Relaxed structures from a DFT study of these cases:
- an O vacancy with 2 Y in place of 2 Hf beside it near the interface of amorphous HfO2 on amorphous InGaZnO4
- an O vacancy near the interface of amorphous HfO2 on amorphous InGaZnO4

They can include metastable forms and reference structures, such as a clean host or a free molecule. Learned potentials proposed many of the starting structures, and made any amorphous part.

A periodic cell (Ga20Hf38In20O159Y2Zn20, charge -2), relaxed in r2SCAN:
259
Lattice="11 0 0 0 11 0 0 0 26.3517" pbc="T T T"
O 7.891 1.061 0.041
O 6.062 8.413 0.085
In 1.733 9.341 0.205
O 5.198 0.099 0.465
O 4.361 5.742 0.458
Ga 0.878 4.365 0.72
O 3.431 8.286 0.69
In 9.535 2.184 0.89
O 10.396 5.634 0.909
Zn 5.252 2.042 0.994
O 0.21 8.001 1.103
O 7.625 9.79 1.529
Zn 6.992 7.506 1.57
O 7.184 5.429 1.7
In 4.85 9.575 1.813
In 9.7 9.596 1.84
O 0.753 10.315 1.824
In 1.889 1.056 1.909
O 0.772 2.863 1.986
O 1.848 5.382 1.988
Zn 7.28 0.61 2.056
O 3.674 2.153 2.185
Ga 8.994 5.529 2.243
O 6.664 2.433 2.323
In 3.641 6.612 2.257
O 8.797 7.475 2.291
Ga 0.636 6.779 2.437
O 9.281 0.853 2.621
O 9.238 3.674 2.637
O 5.385 7.762 2.773
O 3.206 10.447 2.819
Zn 2.946 3.772 2.873
Zn 6.215 4.202 2.929
O 1.962 7.832 3.118
O 4.509 4.853 3.439
O 5.85 10.873 3.371
O 10.463 5.946 3.638
Ga 1.605 9.621 3.551
Zn 4.231 0.934 3.707
In 0.11 3.865 3.794
Zn 8.169 2.454 3.853
O 10.353 9.306 3.897
O 1.235 0.629 4.076
O 7.689 6.005 4.511
In 9.151 7.619 4.511
In 10.204 0.386 4.582
O 2.001 4.008 4.565
In 5.822 7.22 4.752
Ga 6.848 10.402 4.815
O 3.695 6.815 4.858
O 6.753 3.305 4.965
O 7.33 8.683 4.952
O 8.173 0.707 5.189
O 10.191 2.632 5.17
O 3.737 1.735 5.373
O 2.09 9.43 5.394
In 3.671 4.806 5.522
Ga 7.274 4.817 5.864
In 2.041 0.592 6.076
Zn 5.421 2.168 6.059
Ga 3.015 7.992 6.055
O 5.954 0.101 6.272
O 5.654 5.625 6.275
O 9.933 7.498 6.459
O 10.981 10.708 6.451
O 4.785 8.451 6.626
Zn 0.42 8.76 6.765
Ga 10.647 3.026 6.928
Ga 7.751 0.975 7.068
O 1.85 7.368 7.306
O 0.088 4.748 7.361
O 8.35 4.869 7.35
Ga 4.885 10.118 7.422
O 1.025 1.895 7.549
O 3.309 4.44 7.52
O 6.503 2.268 7.635
Ga 9.769 6.072 7.572
O 9.218 2.136 7.745
Zn 5.565 6.961 7.709
O 3.138 10.648 7.679
O 8.474 10.541 7.958
Zn 1.763 5.557 8.054
In 10.413 0.316 8.395
O 7.196 7.275 8.661
O 0.613 9.452 8.766
In 7.813 3.454 8.912
O 5.791 10.399 8.953
Zn 2.095 2.164 9.095
Ga 4.187 4.497 9.245
O 4.489 6.418 9.181
In 7.571 9.203 9.244
O 10.216 6.594 9.315
Ga 2.384 9.928 9.271
Zn 5.501 1.316 9.426
O 3.978 2.614 9.48
O 6.075 4.466 9.945
O 2.392 5.337 10.008
Ga 10.887 8.244 10.016
O 3.694 8.879 10.009
O 2.173 0.423 10.235
O 7.162 1.914 10.216
O 10.133 0.855 10.327
In 6.319 6.582 10.526
Ga 3.15 7.09 10.483
O 9.3 9.015 10.527
O 8.906 3.902 10.64
Ga 9.623 5.564 10.805
O 1.418 2.665 10.873
O 1.43 7.928 10.975
O 6.506 8.759 11.066
Ga 4.917 9.767 11.192
O 5.034 0.597 11.279
In 8.41 0.778 11.372
Zn 0.644 0.802 11.545
In 3.413 1.825 11.552
Zn 6.698 3.355 11.614
Ga 1.649 4.326 11.574
O 8.17 6.399 11.611
O 0.109 5.333 11.8
O 4.536 6.732 11.777
O 3.523 3.941 11.979
In 8.566 8.44 12.469
O 0.527 10.114 12.574
Ga 4.381 5.266 12.844
O 7.663 2.094 12.893
Ga 1.118 8.401 12.883
O 4.292 9.421 12.909
O 8.112 10.497 12.945
In 9.416 3.398 13.109
O 6.098 4.519 13.078
O 10.628 1.632 13.234
O 10.405 7.691 13.226
O 2.663 1.06 13.336
O 2.204 6.882 13.408
O 1.333 3.861 13.511
Zn 7.623 5.77 13.627
Zn 5.587 8.368 13.738
O 7.257 7.637 13.833
Zn 10.283 10.67 13.894
Y 0.343 5.804 14.043
Zn 3.188 10.354 14.166
Hf 1.391 2.142 14.439
Hf 7.35 0.828 14.588
O 4.252 5.56 14.672
O 1.847 8.877 14.817
O 5.593 2.228 15.093
Hf 3.055 7.21 15.312
O 8.921 10.743 15.342
Hf 5.583 4.217 15.379
O 0.594 0.263 15.503
O 7.274 5.137 15.515
O 4.8 8.229 15.524
O 8.406 2.205 15.581
O 6.013 10.787 15.744
O 2.861 2.615 15.869
O 1.792 5.708 15.911
O 10.223 6.013 15.913
O 0.141 2.737 16.004
O 3.239 10.778 16.083
Y 9.132 4.213 16.276
Hf 9.934 1.099 16.489
Hf 4.48 1.241 16.536
Hf 1.299 9.729 16.711
O 7.542 7.802 16.953
Hf 5.997 9.088 17
O 2.439 7.92 17.206
O 10.805 8.258 17.154
O 5.388 4.365 17.347
Hf 0.567 6.376 17.378
Hf 1.74 3.315 17.509
O 10.922 4.337 17.77
O 10.317 10.587 17.802
O 5.873 1.537 18.03
O 5.148 7.53 18.098
Hf 9.02 8.686 18.136
O 8.218 4.636 18.153
Hf 6.765 6.121 18.2
O 9.323 1.981 18.256
O 3.469 2.279 18.288
O 7.551 10.099 18.295
O 2.133 10.284 18.416
O 4.909 10.079 18.532
O 2.149 5.111 18.606
O 1.014 1.948 18.742
Hf 3.508 8.548 19.029
Hf 5.213 3.26 19.145
Hf 9.787 3.763 19.331
O 8.124 7.2 19.303
O 10.584 6.199 19.359
Hf 9.832 0.43 19.631
Hf 6.283 0.28 19.672
Hf 2.581 0.844 19.702
O 5.817 5.318 19.771
O 1.677 7.797 19.763
O 9.996 9.088 19.939
O 6.839 2.545 20.173
Hf 1.374 5.776 20.341
O 4.575 1.299 20.394
O 8.14 0.083 20.686
O 0.568 0.207 20.688
O 8.697 4.772 20.677
O 4.257 7.646 20.721
O 2.984 9.951 20.661
O 9.725 2.173 20.759
O 4.177 3.843 20.814
O 0.401 4.061 20.767
Hf 9.266 6.687 20.972
Hf 0.813 9.139 21.063
O 2.287 2.031 21.4
O 5.993 9.981 21.457
Hf 4.657 5.757 21.592
Hf 7.448 3.602 21.747
O 0.145 7.088 21.793
Hf 0.399 2.274 21.871
O 7.906 7.868 21.878
O 2.528 5.938 21.984
Hf 4.12 2.355 22.326
O 6.5 5.277 22.325
Hf 4.189 9.243 22.27
Hf 7.903 9.822 22.325
O 2.096 8.701 22.64
O 10.075 9.603 22.555
O 4.025 0.247 22.857
O 6.145 2.436 22.903
O 8.952 5.746 22.959
O 5.092 7.437 23.144
O 8.688 2.966 23.224
O 4.148 4.313 23.225
Hf 1.523 6.97 23.443
O 0.624 0.843 23.468
O 0.394 3.42 23.54
Hf 7.233 6.794 23.607
O 8.518 0.204 23.939
O 7.285 8.841 24.093
O 3.26 2.148 24.31
Hf 9.7 4.431 24.339
Hf 10.382 10.459 24.354
O 6.12 0.336 24.57
Hf 7.327 2.007 24.562
O 0.085 6.043 24.625
O 3.938 9.297 24.554
O 2.939 6.346 24.709
Hf 4.123 0.271 24.875
O 5.875 5.853 24.908
O 0.59 8.665 24.874
Hf 1.203 2.084 25.017
Hf 4.009 4.367 25.187
Hf 4.549 7.428 25.344
O 8.433 6.431 25.351
O 8.25 3.62 25.609
O 5.576 3.088 25.738
Hf 7.253 10.047 25.784
O 10.784 0.839 25.921
O 10.743 3.373 25.937
Hf 10.14 7.31 25.867
O 9.293 9.309 25.894
O 2.263 3.709 26.018
O 2.377 0.418 26.117
Zn 6.865 4.848 26.245

A periodic cell (Ga20Hf38In20O159Y2Zn20, charge -1, net moment 1 μB), relaxed in r2SCAN:
259
Lattice="11 0 0 0 11 0 0 0 26.3517" pbc="T T T"
O 7.893 1.055 0.029
O 6.061 8.413 0.082
In 1.721 9.346 0.214
O 4.354 5.737 0.445
O 5.188 0.098 0.458
Ga 0.874 4.361 0.724
O 3.426 8.289 0.678
In 9.532 2.187 0.892
O 10.391 5.633 0.902
Zn 5.238 2.043 0.987
O 0.21 7.998 1.107
O 7.623 9.795 1.525
Zn 6.981 7.512 1.58
O 7.179 5.442 1.682
In 4.837 9.582 1.815
O 0.741 10.318 1.831
In 1.881 1.06 1.917
In 9.693 9.588 1.854
O 0.754 2.858 1.983
O 1.838 5.378 1.998
Zn 7.271 0.614 2.055
O 3.666 2.163 2.188
Ga 8.987 5.539 2.238
In 3.63 6.61 2.234
O 6.654 2.442 2.305
O 8.791 7.485 2.29
Ga 0.635 6.785 2.453
O 9.262 0.87 2.634
O 9.233 3.686 2.626
O 5.359 7.767 2.775
O 3.196 10.454 2.824
Zn 2.954 3.781 2.899
Zn 6.198 4.211 2.895
O 1.971 7.834 3.128
O 4.512 4.885 3.449
O 5.845 10.876 3.373
O 10.453 5.956 3.646
Ga 1.605 9.621 3.567
Zn 4.227 0.942 3.706
Zn 8.175 2.455 3.832
In 0.102 3.869 3.792
O 10.346 9.301 3.915
O 1.22 0.625 4.081
O 7.658 6.005 4.473
In 9.132 7.616 4.524
In 10.195 0.382 4.596
O 1.992 3.996 4.584
In 5.781 7.194 4.745
Ga 6.84 10.382 4.811
O 3.662 6.792 4.94
O 6.77 3.274 4.97
O 7.297 8.657 4.975
O 8.172 0.674 5.206
O 10.169 2.644 5.172
O 3.728 1.746 5.375
O 2.086 9.439 5.423
In 3.66 4.771 5.563
Ga 7.272 4.817 5.82
Zn 5.438 2.158 6.017
In 2.025 0.614 6.069
Ga 2.995 7.997 6.109
O 5.965 0.088 6.284
O 5.647 5.587 6.301
O 9.908 7.526 6.495
O 10.972 10.727 6.491
O 4.763 8.453 6.686
Zn 0.387 8.798 6.776
Ga 10.603 3.069 6.924
Ga 7.756 0.957 7.066
O 8.361 4.882 7.298
O 0.084 4.778 7.388
O 1.824 7.444 7.402
Ga 4.891 10.129 7.436
O 0.978 1.918 7.566
O 3.254 4.432 7.597
Ga 9.761 6.093 7.603
O 6.463 2.223 7.654
Zn 5.593 6.954 7.706
O 3.165 10.752 7.707
O 9.195 2.144 7.756
O 8.49 10.578 8.047
Zn 1.74 5.612 8.078
In 10.412 0.396 8.444
O 7.235 7.22 8.683
In 7.715 3.514 8.826
O 0.613 9.549 8.855
Zn 2.157 2.314 8.973
O 5.793 10.382 8.989
O 4.494 6.444 9.199
In 7.594 9.159 9.233
Ga 2.403 10.009 9.239
Ga 4.22 4.52 9.258
Zn 5.541 1.337 9.385
O 10.289 6.639 9.361
O 3.984 2.619 9.511
O 6.081 4.476 9.952
O 3.659 8.925 10.012
O 2.376 5.43 10.077
Ga 10.935 8.294 10.061
O 7.191 2.006 10.237
O 9.164 3.988 10.231
O 2.123 0.468 10.29
O 10.069 0.89 10.486
In 6.306 6.577 10.54
Ga 3.173 7.144 10.504
O 9.301 8.978 10.563
O 1.353 2.849 10.706
Ga 9.645 5.658 10.82
O 1.434 7.886 11.073
O 6.517 8.74 11.06
Ga 4.952 9.779 11.134
O 5.096 0.615 11.265
In 8.121 0.599 11.385
In 10.377 2.795 11.447
In 3.413 1.787 11.524
Zn 0.751 0.279 11.642
Ga 1.802 4.41 11.589
Zn 6.613 3.235 11.722
O 8.144 6.297 11.671
O 4.535 6.734 11.811
O 3.613 3.902 11.922
O 10.934 4.912 11.911
In 8.694 8.385 12.524
O 0.215 9.786 12.639
O 4.305 9.427 12.85
O 7.546 1.976 12.924
Ga 4.34 5.267 12.878
Ga 1.073 8.175 12.976
O 8.158 10.403 13.019
O 10.748 1.539 13.088
O 6.057 4.512 13.051
O 2.539 0.882 13.19
O 10.414 7.3 13.155
O 1.492 3.713 13.449
O 2.22 6.622 13.424
Zn 7.429 5.877 13.561
Zn 5.609 8.444 13.724
O 7.282 7.726 13.86
Zn 10.133 10.71 13.902
Y 0.421 5.529 14.121
Zn 3.206 10.261 14.146
Hf 1.402 2.016 14.438
Hf 7.309 0.861 14.628
O 4.297 5.468 14.725
O 1.843 8.725 14.74
O 5.537 2.178 15.124
O 7.446 4.975 15.26
Hf 3.078 7.101 15.347
Hf 5.686 4.152 15.366
O 8.866 10.74 15.403
O 0.548 0.21 15.457
O 4.79 8.16 15.489
O 8.328 2.173 15.696
O 5.941 10.735 15.72
O 2.837 2.483 15.855
O 0.085 2.742 15.88
O 10.263 5.919 15.895
O 1.834 5.558 15.979
O 3.167 10.698 16.026
Y 9.139 4.135 16.326
Hf 9.913 1.086 16.502
Hf 4.462 1.136 16.566
Hf 1.284 9.683 16.688
O 7.539 7.743 16.956
Hf 5.997 9.05 16.983
O 10.787 8.209 17.129
O 2.417 7.864 17.176
O 5.529 4.407 17.323
Hf 0.565 6.331 17.399
Hf 1.774 3.314 17.478
O 10.951 4.281 17.772
O 10.304 10.562 17.793
O 5.888 1.536 18.006
O 5.141 7.535 18.105
Hf 9.017 8.673 18.132
O 8.239 4.664 18.152
O 9.347 1.985 18.265
O 3.496 2.297 18.269
Hf 6.777 6.132 18.27
O 7.506 10.05 18.265
O 4.857 10.118 18.436
O 2.102 10.252 18.382
O 2.173 5.088 18.625
O 1.042 1.904 18.657
Hf 3.499 8.539 19.028
Hf 5.232 3.256 19.135
O 8.143 7.213 19.331
Hf 9.816 3.766 19.363
O 10.59 6.151 19.352
Hf 9.855 0.42 19.632
Hf 6.284 0.275 19.651
Hf 2.585 0.831 19.683
O 1.673 7.779 19.739
O 5.816 5.314 19.8
O 10.011 9.087 19.918
O 6.844 2.532 20.158
O 4.579 1.285 20.364
Hf 1.394 5.763 20.353
O 8.146 0.069 20.648
O 2.995 9.943 20.625
O 0.592 0.199 20.672
O 8.693 4.765 20.679
O 4.249 7.64 20.71
O 9.752 2.158 20.763
O 4.199 3.826 20.81
O 0.419 4.045 20.768
Hf 9.278 6.677 20.999
Hf 0.815 9.129 21.054
O 2.294 2.023 21.364
O 5.995 9.974 21.419
Hf 4.655 5.75 21.616
Hf 7.433 3.596 21.748
O 0.159 7.084 21.782
Hf 0.416 2.254 21.887
O 7.916 7.866 21.877
O 2.532 5.937 21.994
Hf 4.122 2.344 22.321
O 6.505 5.272 22.336
Hf 4.194 9.237 22.264
Hf 7.904 9.823 22.315
O 10.079 9.606 22.532
O 2.103 8.703 22.62
O 4.03 0.239 22.839
O 6.141 2.42 22.888
O 8.965 5.754 22.952
O 5.094 7.432 23.128
O 8.677 2.975 23.22
O 4.147 4.304 23.221
O 0.636 0.831 23.463
O 0.395 3.411 23.538
Hf 1.523 6.981 23.458
Hf 7.24 6.796 23.609
O 8.52 0.203 23.917
O 7.278 8.846 24.078
O 3.254 2.136 24.294
Hf 9.701 4.427 24.343
Hf 10.377 10.454 24.35
O 3.944 9.291 24.534
O 6.118 0.332 24.564
Hf 7.322 2.005 24.565
O 0.087 6.041 24.62
O 2.942 6.346 24.7
Hf 4.12 0.264 24.869
O 5.876 5.858 24.903
O 0.594 8.658 24.866
Hf 1.204 2.076 25.023
Hf 4.006 4.365 25.188
O 8.437 6.422 25.34
Hf 4.552 7.431 25.341
O 8.251 3.615 25.607
O 5.573 3.083 25.722
Hf 7.252 10.045 25.782
O 10.777 0.831 25.907
O 10.744 3.37 25.933
Hf 10.141 7.306 25.87
O 9.29 9.301 25.881
O 2.263 3.704 26.017
O 2.374 0.416 26.113
Zn 6.871 4.851 26.234

A periodic cell (Ga20Hf38In20O159Y2Zn20, charge -1, net moment 1 μB), relaxed in r2SCAN:
259
Lattice="11 0 0 0 11 0 0 0 26.3517" pbc="T T T"
O 7.866 1.067 0.052
O 6.054 8.412 0.105
In 1.732 9.325 0.227
O 5.188 0.095 0.459
O 4.379 5.727 0.455
Ga 0.879 4.362 0.718
O 3.438 8.276 0.685
In 9.521 2.193 0.88
O 10.391 5.625 0.917
Zn 5.251 2.039 0.992
O 0.209 7.989 1.116
O 7.619 9.796 1.537
Zn 6.983 7.513 1.593
O 7.182 5.437 1.709
In 4.848 9.577 1.818
In 9.696 9.6 1.846
O 0.749 10.315 1.833
In 1.884 1.06 1.899
O 0.768 2.866 1.985
O 1.849 5.382 1.99
Zn 7.277 0.618 2.066
O 3.668 2.161 2.181
In 3.643 6.61 2.243
O 6.643 2.439 2.342
Ga 8.993 5.53 2.25
O 8.792 7.478 2.296
Ga 0.642 6.779 2.457
O 9.275 0.862 2.617
O 9.23 3.676 2.641
O 5.372 7.765 2.79
O 3.203 10.455 2.82
Zn 2.947 3.775 2.89
Zn 6.197 4.215 2.923
O 1.97 7.838 3.127
O 5.842 10.88 3.379
O 4.502 4.87 3.458
O 10.458 5.948 3.647
Ga 1.605 9.63 3.556
Zn 4.226 0.948 3.704
In 0.108 3.865 3.79
Zn 8.155 2.472 3.854
O 10.341 9.317 3.905
O 1.232 0.64 4.076
O 7.672 6.018 4.532
In 9.132 7.633 4.506
In 10.198 0.401 4.574
O 1.996 4.006 4.579
In 5.803 7.221 4.769
Ga 6.841 10.41 4.82
O 3.68 6.821 4.9
O 6.759 3.31 4.997
O 7.31 8.689 4.967
O 8.166 0.718 5.19
O 10.19 2.642 5.174
O 3.738 1.75 5.376
O 2.072 9.447 5.407
In 3.65 4.813 5.55
Ga 7.263 4.833 5.886
In 2.031 0.622 6.073
Zn 5.423 2.183 6.058
Ga 2.998 8.011 6.076
O 5.964 0.112 6.292
O 5.633 5.62 6.304
O 9.927 7.533 6.449
O 10.963 10.742 6.458
O 4.764 8.469 6.659
Zn 0.408 8.8 6.752
Ga 10.642 3.05 6.925
Ga 7.747 1.004 7.059
O 1.833 7.413 7.342
O 0.094 4.769 7.355
O 8.347 4.899 7.373
Ga 4.886 10.14 7.434
Ga 9.784 6.095 7.539
O 1.014 1.919 7.565
O 3.288 4.488 7.568
O 9.201 2.17 7.742
O 6.481 2.274 7.664
Zn 5.509 6.963 7.728
O 3.148 10.698 7.678
O 8.454 10.59 7.997
Zn 1.744 5.608 8.091
In 10.402 0.363 8.402
O 7.158 7.286 8.641
O 0.631 9.52 8.777
In 7.797 3.475 8.922
O 5.76 10.406 8.998
Zn 2.079 2.215 9.107
In 7.561 9.194 9.217
Ga 4.186 4.512 9.279
O 4.489 6.423 9.257
O 10.299 6.65 9.268
Ga 2.403 9.972 9.251
Zn 5.506 1.359 9.421
O 3.966 2.641 9.5
O 6.086 4.467 9.998
Ga 10.91 8.312 10.005
O 3.671 8.888 10.014
O 2.359 5.39 10.069
O 2.205 0.454 10.249
O 10.119 0.931 10.339
O 7.154 1.967 10.253
In 6.329 6.579 10.537
O 9.312 9.088 10.491
O 9.017 3.934 10.572
Ga 3.151 7.118 10.553
Ga 9.62 5.658 10.712
O 1.393 2.7 10.886
O 1.396 7.91 11.022
O 6.511 8.781 11.082
Ga 4.926 9.819 11.137
O 5.072 0.644 11.299
In 8.352 0.705 11.31
O 8.205 6.508 11.448
Zn 0.665 0.756 11.51
In 3.42 1.841 11.561
Ga 1.668 4.356 11.593
Zn 6.68 3.352 11.711
O 10.988 5.221 11.848
O 4.571 6.742 11.871
O 3.519 3.956 11.982
In 8.544 8.412 12.393
In 9.687 3.328 12.64
O 0.507 10.099 12.552
O 4.271 9.41 12.832
O 7.845 2.149 12.865
Ga 4.433 5.219 12.88
Ga 1.095 8.408 12.914
O 8.155 10.507 12.94
O 10.731 1.602 13.196
O 6.065 4.402 13.206
O 10.367 7.706 13.284
O 2.723 1.067 13.359
O 2.136 6.846 13.417
O 1.299 3.874 13.513
Zn 5.557 8.252 13.548
Zn 10.253 10.675 13.843
O 7.304 7.771 13.889
Y 0.281 5.804 14.057
Zn 3.273 10.347 14.157
Hf 1.426 2.133 14.442
Hf 7.405 0.882 14.571
O 4.204 5.524 14.719
O 1.867 8.889 14.803
O 5.68 2.277 15.09
Hf 5.686 4.298 15.329
Zn 8.305 7.045 15.297
Hf 3.005 7.171 15.29
O 8.979 10.778 15.331
O 4.755 8.213 15.377
O 0.663 0.286 15.505
O 8.42 2.219 15.621
O 6.075 10.823 15.716
O 9.966 6.136 15.84
O 2.861 2.637 15.861
O 7.2 5.428 15.934
O 1.636 5.738 15.898
O 0.151 2.747 15.987
O 3.369 10.759 16.074
Y 9.115 4.162 16.336
Hf 9.994 1.097 16.499
Hf 4.515 1.331 16.506
Hf 1.35 9.761 16.705
O 7.633 8.201 16.788
Hf 5.847 9.088 16.811
O 2.446 7.898 17.19
O 10.815 8.287 17.151
O 5.314 4.2 17.318
Hf 1.745 3.367 17.488
Hf 0.606 6.445 17.479
O 10.919 4.422 17.665
O 5.166 7.425 17.937
O 10.464 10.629 17.855
O 5.823 1.454 18.047
O 9.374 2.066 18.221
O 8.244 4.574 18.205
Hf 6.714 6.008 18.168
Hf 9.077 8.802 18.186
O 3.436 2.268 18.273
O 2.256 10.306 18.368
O 2.124 5.18 18.59
O 5.104 9.92 18.566
O 7.957 10.437 18.573
O 1.012 2.062 18.764
Hf 3.545 8.515 19.028
Hf 5.171 3.196 19.147
O 8.101 7.198 19.129
Hf 9.861 3.865 19.348
O 10.585 6.117 19.364
Hf 9.646 0.54 19.599
Hf 2.537 0.867 19.688
O 5.815 5.223 19.729
O 1.646 7.793 19.699
Hf 6.296 0.272 19.768
O 9.972 8.838 20.021
O 6.816 2.476 20.158
O 4.531 1.28 20.387
Hf 1.399 5.787 20.406
O 0.451 0.18 20.611
O 2.972 9.927 20.635
O 9.664 2.27 20.75
O 8.699 4.822 20.679
O 4.255 7.587 20.668
O 4.117 3.829 20.808
O 0.461 4.06 20.794
O 8.123 0.195 20.922
Hf 9.257 6.772 20.922
Hf 0.79 9.141 21.06
O 2.249 1.972 21.428
O 5.972 9.955 21.459
Hf 4.664 5.711 21.611
Hf 7.497 3.546 21.701
O 0.168 7.045 21.782
O 7.842 7.86 21.838
Hf 0.363 2.254 21.874
O 2.554 5.958 22.025
Hf 4.103 2.339 22.33
O 6.517 5.221 22.299
Hf 4.168 9.232 22.267
Hf 7.891 9.807 22.389
O 2.072 8.709 22.626
O 10.055 9.552 22.584
O 4.017 0.225 22.85
O 6.141 2.423 22.872
O 8.977 5.782 22.95
O 5.079 7.407 23.111
O 8.68 2.958 23.239
O 4.151 4.298 23.229
O 0.594 0.827 23.458
O 0.382 3.405 23.531
Hf 1.516 6.984 23.478
Hf 7.24 6.757 23.577
O 8.512 0.16 24.002
O 7.275 8.789 24.123
O 3.247 2.124 24.3
Hf 9.684 4.443 24.341
Hf 10.383 10.437 24.377
O 3.942 9.276 24.532
O 6.114 0.318 24.558
Hf 7.294 2.015 24.569
O 0.092 6.032 24.642
O 2.941 6.348 24.724
Hf 4.114 0.253 24.873
O 5.879 5.843 24.891
O 0.597 8.644 24.888
Hf 1.191 2.08 25.006
Hf 4.012 4.363 25.196
O 8.441 6.374 25.348
Hf 4.567 7.425 25.334
O 8.244 3.611 25.618
O 5.571 3.064 25.716
Hf 7.255 10.046 25.794
O 10.779 0.836 25.924
O 10.742 3.376 25.93
Hf 10.132 7.291 25.886
O 9.294 9.286 25.916
O 2.264 3.698 26.014
O 2.369 0.397 26.111
Zn 6.893 4.882 26.241
